Relaxed structures: SnS2 on Mo0.5W0.5Se2

In the stack, the two sheets are strained by up to about 3% to share a cell.

The stack (Mo8S26Se32Sn13W8), relaxed in r2SCAN+rVV10:
87
Lattice="13.205 0 0 6.6025 11.4365 0 0 0 23.7112" pbc="T T F"
Se 3.302 1.907 7.001
Se 6.603 1.907 7
Se 9.904 1.906 7.001
Se 13.205 1.907 7.001
Se 4.952 4.764 6.998
Se 8.252 4.764 6.998
Se 11.553 4.764 6.996
Se 14.856 4.764 6.997
Se 6.602 7.625 7.001
Se 9.903 7.625 6.998
Se 13.205 7.624 6.997
Se 16.507 7.624 7
Se 8.253 10.483 6.997
Se 11.555 10.484 6.995
Se 14.856 10.483 6.996
Se 18.157 10.483 6.998
W 4.953 2.865 8.665
W 8.254 2.866 8.665
W 11.553 2.865 8.665
W 14.856 2.865 8.665
Mo 3.301 5.71 8.664
Mo 6.602 5.713 8.666
Mo 9.902 5.714 8.662
Mo 13.203 5.711 8.66
W 8.252 8.586 8.663
W 11.554 8.584 8.657
W 14.856 8.581 8.66
W 18.157 8.583 8.665
Mo 6.603 11.431 8.666
Mo 9.905 11.432 8.662
Mo 13.208 11.431 8.66
Mo 16.507 11.43 8.665
Se 3.305 1.907 10.33
Se 6.606 1.905 10.329
Se 9.904 1.906 10.331
Se 13.204 1.907 10.332
Se 4.951 4.764 10.336
Se 8.252 4.768 10.333
Se 11.549 4.768 10.328
Se 14.852 4.763 10.331
Se 6.602 7.627 10.331
Se 9.903 7.63 10.32
Se 13.202 7.623 10.315
Se 16.503 7.62 10.327
Se 8.256 10.486 10.33
Se 11.56 10.483 10.321
Se 14.857 10.477 10.326
Se 18.157 10.481 10.334
S 11.484 0.757 13.775
S 1.832 1.634 13.776
S 5.386 2.518 13.778
S 8.944 3.394 13.776
S 12.506 4.274 13.779
S 16.059 5.157 13.778
S 6.406 6.033 13.775
S 9.962 6.908 13.785
S 13.519 7.797 13.789
S 17.071 8.68 13.778
S 7.417 9.55 13.778
S 10.969 10.431 13.785
S 14.526 11.32 13.782
Sn 0.311 0.171 15.245
Sn 3.864 1.051 15.245
Sn 7.42 1.93 15.245
Sn 10.975 2.808 15.244
Sn 14.53 3.689 15.245
Sn 4.88 4.569 15.244
Sn 8.435 5.446 15.244
Sn 11.991 6.327 15.247
Sn 15.548 7.208 15.246
Sn 5.898 8.088 15.245
Sn 9.451 8.968 15.247
Sn 13.008 9.848 15.248
Sn 16.564 10.728 15.245
S 5.895 0.463 16.71
S 9.453 1.343 16.711
S 13.006 2.222 16.709
S 3.356 3.103 16.71
S 6.913 3.982 16.71
S 10.469 4.86 16.71
S 14.023 5.742 16.71
S 4.374 6.622 16.709
S 7.93 7.5 16.71
S 11.484 8.381 16.71
S 15.04 9.261 16.71
S 18.593 10.141 16.71
S 8.942 11.021 16.71
